Relaxed structures from a DFT study of Cl substituting for Al at the Σ3 (112)[1-10] symmetric tilt grain boundary in CsCl-type RuAl

They can include metastable forms and reference structures, such as a clean host or a free molecule. Learned potentials proposed many of the starting structures, and made any amorphous part.

A periodic cell (Al87ClRu88), relaxed in r2SCAN with the first 24 atoms held:
176
Lattice="8.4373 5.1668 0 -8.4373 5.1668 0 0 0 27.0687" pbc="T T T"
Al 1.055 0.953 0
Ru -3.164 3.517 0
Ru 1.055 3.517 0
Ru 5.273 3.517 0
Al -3.164 6.119 0
Al 1.055 6.119 0
Al 5.273 6.119 0
Ru 1.055 8.684 0
Ru -5.273 5.135 1.256
Ru -1.054 5.135 1.256
Ru 3.164 5.135 1.256
Ru 7.382 5.135 1.256
Al -1.054 2.572 1.362
Al 3.164 2.572 1.362
Al -1.055 7.739 1.362
Al 3.164 7.739 1.362
Al -1.054 2.572 25.707
Al 3.164 2.572 25.707
Al -1.055 7.739 25.707
Al 3.164 7.739 25.707
Ru -5.273 5.135 25.813
Ru -1.054 5.135 25.813
Ru 3.164 5.135 25.813
Ru 7.382 5.135 25.813
Ru 1.053 1.678 2.455
Al -3.165 4.267 2.517
Al 1.053 4.267 2.515
Al 5.272 4.268 2.516
Ru -3.166 6.845 2.453
Ru 1.053 6.846 2.455
Ru 5.272 6.846 2.454
Al 1.054 9.434 2.515
Al -1.058 0.876 3.744
Ru -5.274 3.453 3.736
Ru -1.056 3.452 3.737
Ru 3.162 3.453 3.734
Al -5.275 6.042 3.744
Al -1.057 6.042 3.744
Al 3.163 6.043 3.743
Ru -1.055 8.62 3.734
Al -3.165 2.568 4.921
Al 1.054 2.571 4.919
Ru -7.384 5.162 4.926
Ru -3.165 5.16 4.932
Ru 1.054 5.162 4.927
Ru 5.272 5.16 4.928
Al -3.165 7.735 4.91
Al 1.054 7.739 4.918
Ru -1.053 1.736 6.166
Al -5.276 4.321 6.166
Al -1.053 4.321 6.167
Al 3.163 4.322 6.164
Ru -5.272 6.904 6.164
Ru -1.057 6.905 6.164
Ru 3.161 6.903 6.165
Al -1.054 9.489 6.164
Al 1.065 0.852 7.359
Ru -3.164 3.436 7.362
Ru 1.057 3.436 7.364
Ru 5.273 3.423 7.35
Al -3.164 6.022 7.371
Al 1.045 6.019 7.359
Al 5.274 6.02 7.357
Ru 1.053 8.602 7.364
Al -1.053 2.603 8.603
Al 3.172 2.599 8.609
Ru -5.259 5.183 8.595
Ru -1.068 5.183 8.595
Ru 3.145 5.178 8.595
Ru 7.402 5.179 8.595
Al -1.062 7.766 8.609
Al 3.163 7.77 8.603
Al 5.274 4.384 9.662
Ru 1.059 1.73 9.793
Al -3.163 4.31 9.786
Al 1.053 4.298 9.784
Ru 1.052 6.897 9.793
Ru 5.274 6.906 9.799
Al 1.058 9.465 9.784
Ru -3.164 6.92 9.902
Al -1.05 0.889 11.006
Al -5.338 5.993 11.009
Al -0.988 5.993 11.009
Al 3.162 6.056 11.006
Ru 3.207 3.445 11.131
Ru -5.272 3.467 11.066
Ru -1.054 3.467 11.067
Ru -1.097 8.614 11.131
Cl -3.163 7.961 11.981
Al -3.164 2.621 12.183
Al 1.04 2.572 12.174
Ru 5.274 5.165 12.226
Al 1.07 7.739 12.173
Ru -7.402 5.169 12.261
Ru -3.163 5.202 12.258
Ru 1.075 5.168 12.261
Ru -1.08 1.652 13.529
Al -5.273 4.209 13.524
Al -1.056 4.207 13.524
Ru 3.187 6.82 13.529
Al 3.089 4.253 13.606
Ru -5.319 6.789 13.556
Ru -1.01 6.788 13.558
Al -0.981 9.418 13.606
Ru -7.355 5.224 14.813
Ru -3.166 5.248 14.783
Ru 1.023 5.224 14.813
Ru 5.273 5.179 14.777
Al -3.163 2.597 14.894
Al 1.043 2.613 14.9
Al -3.162 7.776 14.924
Al 1.069 7.781 14.9
Al -1.054 0.894 16.047
Ru -5.262 3.492 15.987
Ru -1.063 3.492 15.987
Ru 3.157 3.478 16.006
Al 3.163 6.06 16.047
Ru -1.044 8.645 16.007
Al -5.266 6.071 16.078
Al -1.063 6.071 16.079
Ru 1.048 1.721 17.28
Al -3.162 4.304 17.277
Al 1.054 4.298 17.278
Al 5.276 4.303 17.271
Ru -3.164 6.893 17.295
Ru 1.061 6.887 17.28
Ru 5.274 6.886 17.267
Al 1.059 9.465 17.278
Al -1.061 2.601 18.455
Al 3.157 2.6 18.466
Ru -5.272 5.174 18.475
Ru -1.054 5.174 18.476
Ru 3.163 5.176 18.468
Ru 7.386 5.177 18.468
Al -1.048 7.767 18.467
Al 3.169 7.768 18.455
Al 1.056 0.85 19.71
Ru -3.165 3.434 19.704
Ru 1.05 3.434 19.705
Ru 5.272 3.435 19.703
Al -3.163 6.015 19.716
Al 1.056 6.016 19.71
Al 5.274 6.017 19.702
Ru 1.058 8.602 19.706
Ru -1.056 1.739 20.901
Al -5.273 4.323 20.905
Al -1.057 4.323 20.905
Al 3.162 4.323 20.901
Ru -5.274 6.906 20.906
Ru -1.054 6.906 20.906
Ru 3.165 6.905 20.901
Al -1.055 9.49 20.901
Al -3.164 2.57 22.149
Al 1.054 2.57 22.15
Ru -7.385 5.161 22.141
Ru -3.166 5.161 22.144
Ru 1.054 5.161 22.141
Ru 5.272 5.161 22.138
Al -3.164 7.738 22.149
Al 1.055 7.737 22.15
Al -1.058 0.875 23.324
Ru -5.274 3.452 23.334
Ru -1.055 3.451 23.334
Ru 3.163 3.452 23.333
Al -5.277 6.041 23.326
Al -1.057 6.041 23.326
Al 3.162 6.042 23.324
Ru -1.055 8.62 23.333
Ru 1.053 1.678 24.615
Al -3.164 4.266 24.554
Al 1.054 4.266 24.553
Al 5.273 4.266 24.552
Ru -3.166 6.844 24.615
Ru 1.053 6.844 24.615
Ru 5.272 6.844 24.615
Al 1.054 9.433 24.553

A periodic cell (Al87ClRu88), relaxed in r2SCAN with the first 24 atoms held:
176
Lattice="8.4373 5.1668 0 -8.4373 5.1668 0 0 0 27.0687" pbc="T T T"
Al 1.055 0.953 0
Ru -3.164 3.517 0
Ru 1.055 3.517 0
Ru 5.273 3.517 0
Al -3.164 6.119 0
Al 1.055 6.119 0
Al 5.273 6.119 0
Ru 1.055 8.684 0
Ru -5.273 5.135 1.256
Ru -1.054 5.135 1.256
Ru 3.164 5.135 1.256
Ru 7.382 5.135 1.256
Al -1.054 2.572 1.362
Al 3.164 2.572 1.362
Al -1.055 7.739 1.362
Al 3.164 7.739 1.362
Al -1.054 2.572 25.707
Al 3.164 2.572 25.707
Al -1.055 7.739 25.707
Al 3.164 7.739 25.707
Ru -5.273 5.135 25.813
Ru -1.054 5.135 25.813
Ru 3.164 5.135 25.813
Ru 7.382 5.135 25.813
Ru 1.053 1.679 2.454
Al -3.165 4.266 2.513
Al 1.054 4.266 2.513
Al 5.271 4.267 2.514
Ru -3.166 6.845 2.453
Ru 1.053 6.846 2.453
Ru 5.272 6.845 2.454
Al 1.054 9.434 2.514
Al -1.056 0.874 3.742
Ru -5.274 3.452 3.735
Ru -1.056 3.453 3.735
Ru 3.162 3.451 3.735
Al -5.276 6.04 3.742
Al -1.057 6.042 3.742
Al 3.162 6.041 3.741
Ru -1.056 8.619 3.732
Al -3.166 2.569 4.916
Al 1.053 2.568 4.917
Ru -7.383 5.16 4.926
Ru -3.164 5.159 4.923
Ru 1.053 5.159 4.923
Ru 5.272 5.16 4.926
Al -3.165 7.736 4.915
Al 1.052 7.736 4.915
Ru -1.056 1.737 6.164
Al -5.273 4.322 6.164
Al -1.055 4.324 6.166
Al 3.163 4.321 6.164
Ru -5.273 6.904 6.163
Ru -1.057 6.904 6.163
Ru 3.161 6.903 6.162
Al -1.055 9.485 6.155
Al 1.058 0.848 7.355
Ru -3.162 3.432 7.359
Ru 1.053 3.432 7.359
Ru 5.274 3.429 7.359
Al -3.162 6.012 7.351
Al 1.05 6.013 7.351
Al 5.268 6.015 7.355
Ru 1.054 8.597 7.358
Al -1.054 2.602 8.606
Al 3.163 2.6 8.602
Ru -5.268 5.176 8.596
Ru -1.056 5.178 8.601
Ru 3.157 5.176 8.596
Ru 7.382 5.171 8.572
Al -1.054 7.765 8.612
Al 3.164 7.767 8.601
Ru 1.059 1.722 9.781
Al -3.16 4.292 9.783
Al 1.051 4.292 9.784
Al 5.265 4.291 9.77
Ru -3.172 6.873 9.784
Ru 1.063 6.873 9.784
Ru 5.269 6.889 9.78
Al 1.064 9.457 9.769
Al -1.055 0.914 10.96
Al -5.288 6.055 11.02
Al -1.054 6.071 11.015
Al 3.18 6.055 11.019
Ru -1.054 8.651 11.028
Ru -5.264 3.475 11.068
Ru -1.055 3.501 11.084
Ru 3.155 3.475 11.068
Al -3.158 2.595 12.17
Al 1.049 2.596 12.17
Ru -7.392 5.197 12.201
Ru 5.279 5.198 12.203
Al -3.16 7.755 12.158
Al 1.05 7.754 12.158
Ru -3.186 5.2 12.276
Ru 1.075 5.2 12.276
Ru -1.054 1.669 13.498
Al -5.327 4.23 13.521
Al 3.212 4.23 13.522
Al -1.057 4.262 13.528
Ru -5.302 6.821 13.542
Ru -1.057 6.777 13.532
Ru 3.19 6.822 13.541
Cl 7.383 4.583 13.909
Ru -7.4 5.208 14.815
Ru -3.187 5.18 14.791
Ru 1.073 5.18 14.791
Ru 5.285 5.207 14.815
Al -3.163 2.595 14.907
Al 1.055 2.596 14.907
Al -3.212 7.718 14.888
Al 1.103 7.718 14.888
Ru -1.055 8.651 15.937
Ru -5.267 3.512 15.995
Ru -1.054 3.515 15.987
Ru 3.159 3.512 15.995
Al -1.055 6.068 16.044
Al -5.267 6.087 16.069
Al 3.156 6.087 16.068
Al -1.055 0.985 16.165
Ru 1.067 1.735 17.29
Al -3.161 4.308 17.295
Al 1.056 4.309 17.294
Al 5.275 4.31 17.279
Ru -3.15 6.9 17.274
Ru 1.04 6.9 17.274
Ru 5.26 6.902 17.291
Al 1.056 9.477 17.278
Al -1.055 2.614 18.474
Al 3.173 2.611 18.462
Ru -5.271 5.186 18.475
Ru -1.054 5.185 18.471
Ru 3.163 5.186 18.475
Ru 7.383 5.173 18.489
Al -1.055 7.771 18.475
Al 3.153 7.778 18.462
Al 1.056 0.856 19.715
Ru -3.169 3.44 19.711
Ru 1.057 3.44 19.711
Ru 5.274 3.442 19.704
Al -3.163 6.023 19.709
Al 1.055 6.024 19.709
Al 5.273 6.022 19.716
Ru 1.052 8.609 19.703
Ru -1.054 1.742 20.909
Al -5.277 4.33 20.906
Al -1.057 4.326 20.903
Al 3.164 4.33 20.906
Ru -5.273 6.912 20.905
Ru -1.055 6.906 20.909
Ru 3.164 6.911 20.905
Al -1.056 9.49 20.914
Ru -7.385 5.165 22.144
Ru -3.166 5.166 22.143
Ru 1.052 5.165 22.142
Ru 5.272 5.165 22.145
Al -3.164 7.742 22.149
Al 1.054 7.742 22.148
Al -3.164 2.574 22.154
Al 1.054 2.574 22.154
Al -1.058 0.877 23.328
Ru -5.274 3.455 23.335
Ru -1.055 3.454 23.335
Ru 3.163 3.455 23.335
Al -5.276 6.044 23.326
Al -1.058 6.043 23.328
Al 3.161 6.044 23.326
Ru -1.056 8.62 23.337
Ru 1.053 1.679 24.616
Al -3.164 4.269 24.554
Al 1.054 4.269 24.554
Al 5.272 4.268 24.555
Ru -3.166 6.847 24.616
Ru 1.053 6.847 24.615
Ru 5.271 6.846 24.616
Al 1.054 9.435 24.554

A periodic cell (Al87ClRu88), relaxed in r2SCAN with the first 24 atoms held:
176
Lattice="8.4373 5.1668 0 -8.4373 5.1668 0 0 0 27.0687" pbc="T T T"
Al 1.055 0.953 0
Ru -3.164 3.517 0
Ru 1.055 3.517 0
Ru 5.273 3.517 0
Al -3.164 6.119 0
Al 1.055 6.119 0
Al 5.273 6.119 0
Ru 1.055 8.684 0
Ru -5.273 5.135 1.256
Ru -1.054 5.135 1.256
Ru 3.164 5.135 1.256
Ru 7.382 5.135 1.256
Al -1.054 2.572 1.362
Al 3.164 2.572 1.362
Al -1.055 7.739 1.362
Al 3.164 7.739 1.362
Al -1.054 2.572 25.707
Al 3.164 2.572 25.707
Al -1.055 7.739 25.707
Al 3.164 7.739 25.707
Ru -5.273 5.135 25.813
Ru -1.054 5.135 25.813
Ru 3.164 5.135 25.813
Ru 7.382 5.135 25.813
Ru 1.055 1.68 2.453
Al -3.166 4.27 2.517
Al 1.056 4.269 2.516
Al 5.275 4.269 2.517
Ru -3.164 6.847 2.454
Ru 1.055 6.847 2.455
Ru 5.274 6.847 2.454
Al 1.054 9.435 2.515
Al -1.053 0.873 3.743
Ru -5.274 3.455 3.735
Ru -1.054 3.453 3.73
Ru 3.169 3.454 3.735
Al -5.272 6.044 3.744
Al -1.054 6.042 3.742
Al 3.168 6.044 3.741
Ru -1.053 8.618 3.735
Al -3.162 2.572 4.915
Al 1.059 2.572 4.911
Ru -7.378 5.163 4.928
Ru -3.163 5.165 4.929
Ru 1.061 5.166 4.925
Ru 5.278 5.161 4.931
Al -3.157 7.737 4.921
Al 1.054 7.74 4.923
Al -1.043 4.317 6.145
Ru -1.049 1.737 6.161
Al -5.265 4.327 6.166
Al 3.166 4.329 6.163
Ru -5.269 6.91 6.17
Ru -1.05 6.889 6.169
Ru 3.169 6.91 6.162
Al -1.046 9.485 6.166
Ru 1.062 3.436 7.349
Al 1.058 0.855 7.357
Ru 5.267 3.446 7.361
Ru -3.143 3.452 7.351
Al -3.166 6.033 7.374
Al 1.068 6.023 7.361
Al 5.28 6.034 7.357
Ru 1.075 8.606 7.372
Al -1.062 7.848 8.542
Al -1.049 2.611 8.601
Al 3.204 2.593 8.627
Ru -5.282 5.189 8.598
Ru -1.057 5.195 8.633
Ru 3.185 5.19 8.595
Ru 7.386 5.206 8.598
Al 3.18 7.773 8.598
Al 1.165 4.232 9.735
Ru 1.053 1.725 9.799
Al -3.241 4.26 9.757
Al 5.279 4.3 9.787
Ru 1.001 6.899 9.824
Ru 5.285 6.89 9.804
Al 1.048 9.48 9.794
Ru -3.094 6.865 9.858
Cl -0.816 5.877 10.802
Al -1.057 0.901 11.022
Al -5.275 6.077 11.011
Al 3.161 6.074 11.009
Ru -5.29 3.487 11.067
Ru 3.182 3.489 11.085
Ru -1.083 3.564 11.074
Ru -1.065 8.692 11.094
Al -3.176 2.603 12.177
Al 1.045 2.647 12.176
Ru 1 5.269 12.231
Al -3.18 7.797 12.226
Al 1.067 7.863 12.237
Ru -3.227 5.192 12.325
Ru 5.261 5.218 12.282
Ru -7.384 5.253 12.276
Ru -1.06 1.675 13.522
Al -5.305 4.22 13.535
Al 3.121 4.232 13.53
Ru -5.294 6.829 13.542
Ru 3.135 6.82 13.53
Al -1.055 4.225 13.593
Ru -1.072 6.864 13.568
Al -1.062 9.418 13.552
Ru -7.393 5.195 14.81
Ru -3.183 5.199 14.797
Ru 1.048 5.194 14.8
Ru 5.253 5.192 14.797
Al -3.175 2.585 14.897
Al 1.039 2.595 14.904
Al -3.17 7.761 14.92
Al 1.041 7.754 14.927
Al -1.068 0.9 16.045
Ru -5.274 3.495 15.992
Ru -1.075 3.487 16.011
Ru 3.159 3.49 15.993
Ru -1.065 8.659 16.013
Al -5.287 6.074 16.062
Al -1.058 6.068 16.05
Al 3.148 6.071 16.053
Ru 1.04 1.719 17.278
Al -3.173 4.292 17.294
Al 1.048 4.298 17.275
Al 5.265 4.293 17.29
Ru -3.17 6.879 17.282
Ru 1.045 6.884 17.287
Ru 5.263 6.88 17.277
Al 1.05 9.461 17.29
Al -1.066 2.597 18.466
Al 3.154 2.599 18.457
Ru -5.28 5.176 18.473
Ru -1.062 5.175 18.472
Ru 3.157 5.175 18.471
Ru 7.375 5.177 18.469
Al -1.063 7.767 18.467
Al 3.157 7.767 18.46
Al 1.048 0.847 19.71
Ru -3.172 3.43 19.711
Ru 1.047 3.432 19.703
Ru 5.264 3.43 19.708
Al -3.169 6.012 19.713
Al 1.049 6.013 19.712
Al 5.267 6.013 19.71
Ru 1.049 8.598 19.71
Ru -1.06 1.737 20.906
Al -5.28 4.323 20.904
Al -1.061 4.322 20.903
Al 3.156 4.322 20.902
Ru -5.279 6.904 20.904
Ru -1.059 6.904 20.906
Ru 3.159 6.904 20.904
Al -1.062 9.489 20.901
Al 1.051 2.569 22.149
Ru -7.389 5.16 22.142
Ru -3.169 5.159 22.143
Ru 1.049 5.159 22.142
Ru 5.267 5.158 22.141
Al -3.169 2.568 22.153
Al -3.168 7.734 22.152
Al 1.051 7.735 22.153
Al -1.061 0.874 23.327
Ru -5.277 3.452 23.334
Ru -1.058 3.451 23.334
Ru 3.161 3.451 23.334
Al -5.279 6.04 23.325
Al -1.06 6.041 23.327
Al 3.159 6.04 23.326
Ru -1.058 8.618 23.333
Ru 1.052 1.678 24.615
Al -3.166 4.266 24.554
Al 1.053 4.266 24.553
Al 5.271 4.266 24.554
Ru -3.167 6.844 24.615
Ru 1.052 6.844 24.616
Ru 5.27 6.844 24.615
Al 1.052 9.433 24.554

A slab (Al87ClRu88, net moment 9.6 μB), relaxed in r2SCAN with the first 24 atoms held:
176
Lattice="8.4373 5.1668 0 -8.4373 5.1668 0 0 0 38.54" pbc="T T F"
Al -1.054 2.571 17.3
Al 3.165 2.571 17.3
Al -1.054 7.738 17.3
Al 3.165 7.738 17.3
Ru -5.272 5.135 17.399
Ru -1.054 5.135 17.399
Ru 3.165 5.136 17.399
Ru 7.383 5.135 17.399
Al 1.055 0.956 18.665
Ru -3.163 3.521 18.657
Ru 1.055 3.522 18.657
Ru 5.274 3.521 18.657
Al -3.163 6.123 18.665
Al 1.055 6.123 18.665
Al 5.274 6.123 18.665
Ru 1.055 8.688 18.657
Ru -5.272 5.139 19.915
Ru -1.054 5.139 19.915
Ru 3.165 5.139 19.915
Ru 7.383 5.139 19.915
Al -1.054 2.576 20.02
Al 3.165 2.576 20.02
Al -1.054 7.743 20.02
Al 3.165 7.743 20.02
Cl -1.279 4.422 5.192
Al 1.178 2.483 6.532
Ru 0.981 5.097 6.458
Al -3.159 7.511 6.494
Al 0.954 7.646 6.496
Ru -3.209 4.956 6.594
Ru -7.323 5.072 6.556
Ru 5.272 5.022 6.653
Ru -1.03 3.531 7.485
Ru -5.275 3.63 7.515
Ru 3.237 3.587 7.529
Ru -1.123 8.716 7.529
Al -0.962 0.963 7.649
Al 3.035 6.155 7.596
Al -1.057 6.118 7.73
Al -5.253 6.167 7.675
Ru 5.251 6.847 8.634
Al 1.041 4.316 8.848
Ru 1.074 1.749 8.885
Al -3.124 4.265 8.931
Ru -3.165 6.864 8.887
Ru 1.032 6.92 8.881
Al 1.034 9.477 8.916
Al 5.276 4.254 9.01
Al -1.075 2.6 10.009
Al 3.175 2.62 10.046
Ru 3.152 5.193 10.044
Al 3.174 7.772 10.011
Ru -5.276 5.177 10.056
Ru -1.041 5.168 10.08
Ru 7.378 5.198 10.067
Al -1.067 7.783 10.052
Al 5.261 6.032 11.235
Al 1.061 0.852 11.302
Ru -3.168 3.415 11.279
Ru 1.053 3.439 11.273
Ru 5.271 3.429 11.328
Al -3.165 6.004 11.306
Al 1.061 6.021 11.302
Ru 1.053 8.602 11.288
Ru -1.062 1.725 12.467
Al -5.275 4.314 12.486
Al -1.054 4.305 12.498
Al 3.151 4.319 12.485
Ru -5.271 6.893 12.485
Ru -1.056 6.888 12.486
Ru 3.169 6.896 12.473
Al -1.048 9.48 12.496
Al -3.163 2.563 13.733
Al 1.052 2.567 13.725
Ru -3.166 5.148 13.728
Ru -7.382 5.156 13.731
Ru 1.053 5.156 13.733
Ru 5.269 5.158 13.713
Al 1.055 7.732 13.733
Al -3.164 7.724 13.752
Al -1.059 0.873 14.904
Ru -5.274 3.448 14.92
Ru -1.054 3.446 14.923
Ru 3.161 3.45 14.92
Al -5.274 6.039 14.911
Al -1.059 6.038 14.911
Al 3.163 6.041 14.907
Ru -1.054 8.616 14.924
Al -3.165 4.265 16.14
Al 1.054 4.265 16.142
Al 5.272 4.268 16.135
Al 1.055 9.432 16.142
Ru 1.053 1.68 16.203
Ru -3.166 6.845 16.208
Ru 1.053 6.846 16.205
Ru 5.272 6.845 16.204
Ru 1.054 1.69 21.119
Ru -3.165 6.856 21.119
Ru 1.054 6.856 21.119
Ru 5.272 6.856 21.119
Al -3.164 4.277 21.177
Al 1.054 4.277 21.177
Al 5.273 4.277 21.177
Al 1.054 9.444 21.177
Al -1.056 0.877 22.4
Ru -5.273 3.457 22.395
Ru -1.055 3.458 22.395
Ru 3.164 3.457 22.395
Al -5.275 6.044 22.4
Al -1.056 6.044 22.4
Al 3.162 6.044 22.4
Ru -1.055 8.624 22.395
Al -3.164 2.584 23.592
Al 1.055 2.584 23.592
Ru -7.383 5.172 23.595
Ru -3.164 5.172 23.595
Ru 1.054 5.172 23.595
Ru 5.273 5.172 23.595
Al -3.164 7.751 23.592
Al 1.055 7.751 23.592
Ru -1.054 1.735 24.824
Al -5.273 4.318 24.824
Al -1.054 4.318 24.824
Al 3.164 4.318 24.824
Ru -5.272 6.902 24.824
Ru -1.054 6.902 24.823
Ru 3.165 6.902 24.824
Al -1.054 9.485 24.824
Al 1.056 0.861 26.032
Ru -3.163 3.444 26.049
Ru 1.056 3.444 26.049
Ru 5.274 3.444 26.049
Al -3.163 6.028 26.032
Al 1.056 6.028 26.032
Al 5.275 6.028 26.032
Ru 1.056 8.611 26.049
Al -1.053 2.589 27.25
Al 3.165 2.589 27.25
Ru -5.272 5.167 27.255
Ru -1.053 5.167 27.255
Ru 3.165 5.167 27.255
Ru 7.384 5.167 27.255
Al -1.053 7.756 27.25
Al 3.165 7.756 27.25
Ru 1.056 1.743 28.466
Al -3.162 4.339 28.51
Al 1.057 4.339 28.51
Al 5.275 4.339 28.51
Ru -3.163 6.91 28.466
Ru 1.056 6.909 28.466
Ru 5.274 6.909 28.466
Al 1.057 9.505 28.51
Al -1.054 0.86 29.638
Al -5.272 6.027 29.638
Al -1.054 6.026 29.638
Al 3.165 6.027 29.638
Ru -5.272 3.454 29.677
Ru -1.053 3.454 29.677
Ru 3.165 3.454 29.677
Ru -1.053 8.62 29.677
Al -3.162 2.676 30.885
Al 1.057 2.676 30.885
Al -3.162 7.842 30.885
Al 1.057 7.842 30.885
Ru -7.383 5.277 31.016
Ru -3.164 5.277 31.016
Ru 1.054 5.277 31.016
Ru 5.273 5.277 31.016
Ru -1.053 1.644 32.009
Al -5.274 4.206 32.041
Al -1.056 4.206 32.041
Al 3.163 4.206 32.041
Ru -5.272 6.811 32.009
Ru -1.053 6.811 32.009
Ru 3.166 6.811 32.009
Al -1.056 9.373 32.041

A slab (Al87ClRu88, net moment 10.1 μB), relaxed in r2SCAN with the first 24 atoms held:
176
Lattice="8.4373 5.1668 0 -8.4373 5.1668 0 0 0 38.54" pbc="T T F"
Al -1.054 2.571 17.3
Al 3.165 2.571 17.3
Al -1.054 7.738 17.3
Al 3.165 7.738 17.3
Ru -5.272 5.135 17.399
Ru -1.054 5.135 17.399
Ru 3.165 5.136 17.399
Ru 7.383 5.135 17.399
Al 1.055 0.956 18.665
Ru -3.163 3.521 18.657
Ru 1.055 3.522 18.657
Ru 5.274 3.521 18.657
Al -3.163 6.123 18.665
Al 1.055 6.123 18.665
Al 5.274 6.123 18.665
Ru 1.055 8.688 18.657
Ru -5.272 5.139 19.915
Ru -1.054 5.139 19.915
Ru 3.165 5.139 19.915
Ru 7.383 5.139 19.915
Al -1.054 2.576 20.02
Al 3.165 2.576 20.02
Al -1.054 7.743 20.02
Al 3.165 7.743 20.02
Al -3.165 2.477 6.499
Al 1.054 2.477 6.499
Ru -7.38 5.082 6.529
Ru -3.161 5.082 6.529
Ru 1.057 5.082 6.529
Ru 5.276 5.082 6.529
Al -3.165 7.644 6.499
Al 1.054 7.644 6.499
Ru -5.274 3.549 7.521
Ru -1.055 3.549 7.521
Ru 3.163 3.549 7.521
Ru -1.055 8.716 7.521
Al -1.052 0.949 7.648
Al -5.271 6.115 7.648
Al -1.052 6.115 7.648
Al 3.166 6.115 7.648
Ru 1.056 1.722 8.864
Al -3.163 4.295 8.901
Al 1.055 4.295 8.901
Al 5.274 4.295 8.901
Ru -3.162 6.889 8.864
Ru 1.056 6.889 8.864
Ru 5.275 6.889 8.864
Al 1.055 9.462 8.901
Al -1.053 2.616 10.022
Al 3.166 2.616 10.022
Al -1.053 7.783 10.022
Al 3.166 7.783 10.022
Ru -5.273 5.186 10.065
Ru -1.054 5.186 10.065
Ru 3.165 5.186 10.065
Ru 7.383 5.186 10.065
Al 1.056 0.852 11.297
Ru -3.163 3.433 11.286
Ru 1.055 3.433 11.286
Ru 5.274 3.433 11.286
Al -3.163 6.019 11.297
Al 1.056 6.019 11.297
Al 5.275 6.019 11.297
Ru 1.055 8.6 11.286
Ru -1.054 1.73 12.478
Al -5.273 4.315 12.492
Al -1.054 4.315 12.492
Al 3.164 4.315 12.492
Ru -5.272 6.896 12.478
Ru -1.054 6.896 12.478
Ru 3.165 6.896 12.478
Al -1.054 9.482 12.492
Al -3.163 2.567 13.734
Al 1.056 2.567 13.734
Ru -7.383 5.157 13.729
Ru -3.164 5.157 13.728
Ru 1.054 5.157 13.728
Ru 5.273 5.157 13.729
Al -3.163 7.733 13.734
Al 1.056 7.733 13.734
Al -1.056 0.875 14.909
Ru -5.273 3.45 14.921
Ru -1.054 3.451 14.921
Ru 3.164 3.45 14.921
Al -5.275 6.042 14.909
Al -1.056 6.042 14.908
Al 3.162 6.042 14.908
Ru -1.054 8.617 14.921
Al -3.164 4.267 16.141
Al 1.055 4.267 16.141
Al 5.273 4.267 16.141
Al 1.054 9.434 16.141
Ru 1.054 1.681 16.205
Ru -3.165 6.847 16.205
Ru 1.053 6.847 16.205
Ru 5.272 6.847 16.205
Ru 1.054 1.69 21.118
Ru -3.164 6.856 21.119
Ru 1.053 6.856 21.12
Ru 5.272 6.856 21.118
Al -3.165 4.277 21.178
Al 1.055 4.277 21.177
Al 5.273 4.277 21.178
Al 1.055 9.444 21.176
Al -1.056 0.877 22.401
Ru -5.273 3.457 22.397
Ru -1.054 3.456 22.39
Ru 3.164 3.458 22.396
Al -5.274 6.044 22.399
Al -1.057 6.046 22.409
Al 3.163 6.044 22.399
Ru -1.054 8.623 22.393
Al -3.161 2.583 23.591
Al 1.053 2.583 23.591
Ru -7.381 5.172 23.593
Ru -3.166 5.174 23.596
Ru 1.057 5.173 23.595
Ru 5.272 5.172 23.594
Al -3.161 7.751 23.593
Al 1.053 7.751 23.595
Ru -1.054 1.727 24.827
Al -5.276 4.319 24.827
Al -1.054 4.31 24.804
Al 3.167 4.319 24.826
Ru -5.271 6.903 24.821
Ru -1.054 6.904 24.839
Ru 3.165 6.903 24.821
Al -1.054 9.482 24.816
Al 1.06 0.861 26.032
Ru -3.162 3.443 26.046
Ru 1.056 3.443 26.046
Al -3.17 6.033 26.037
Al 1.064 6.033 26.036
Al 5.272 6.028 26.033
Ru 5.283 3.444 26.054
Ru 1.048 8.611 26.055
Al -1.053 2.579 27.246
Al 3.171 2.594 27.246
Ru -1.053 5.162 27.218
Ru 7.385 5.151 27.245
Al 3.162 7.761 27.246
Ru -5.272 5.172 27.26
Ru 3.166 5.173 27.258
Al -1.053 7.771 27.311
Ru 1.07 1.744 28.466
Al -3.154 4.346 28.495
Al 1.049 4.346 28.495
Al 5.288 4.331 28.514
Ru -3.165 6.923 28.482
Ru 1.059 6.924 28.479
Ru 5.262 6.91 28.468
Al 1.044 9.499 28.514
Al -1.052 6.012 29.529
Al -1.052 0.851 29.555
Al -5.256 6.039 29.644
Al 3.148 6.038 29.641
Ru -1.052 3.44 29.665
Ru -5.255 3.476 29.668
Ru 3.148 3.477 29.667
Ru -1.053 8.61 29.872
Al -3.157 2.709 30.866
Al 1.054 2.705 30.868
Al -3.208 7.885 30.904
Al 1.102 7.881 30.905
Ru -7.393 5.331 30.991
Ru -3.079 5.317 31.028
Ru 0.973 5.315 31.026
Ru 5.282 5.336 30.993
Ru -1.055 1.484 31.894
Al -5.233 4.25 32.024
Al 3.122 4.248 32.026
Ru -1.056 6.665 32.044
Ru -5.299 6.838 32
Ru 3.199 6.836 31.997
Al -1.052 4.04 32.055
Cl -1.057 7.224 34.205
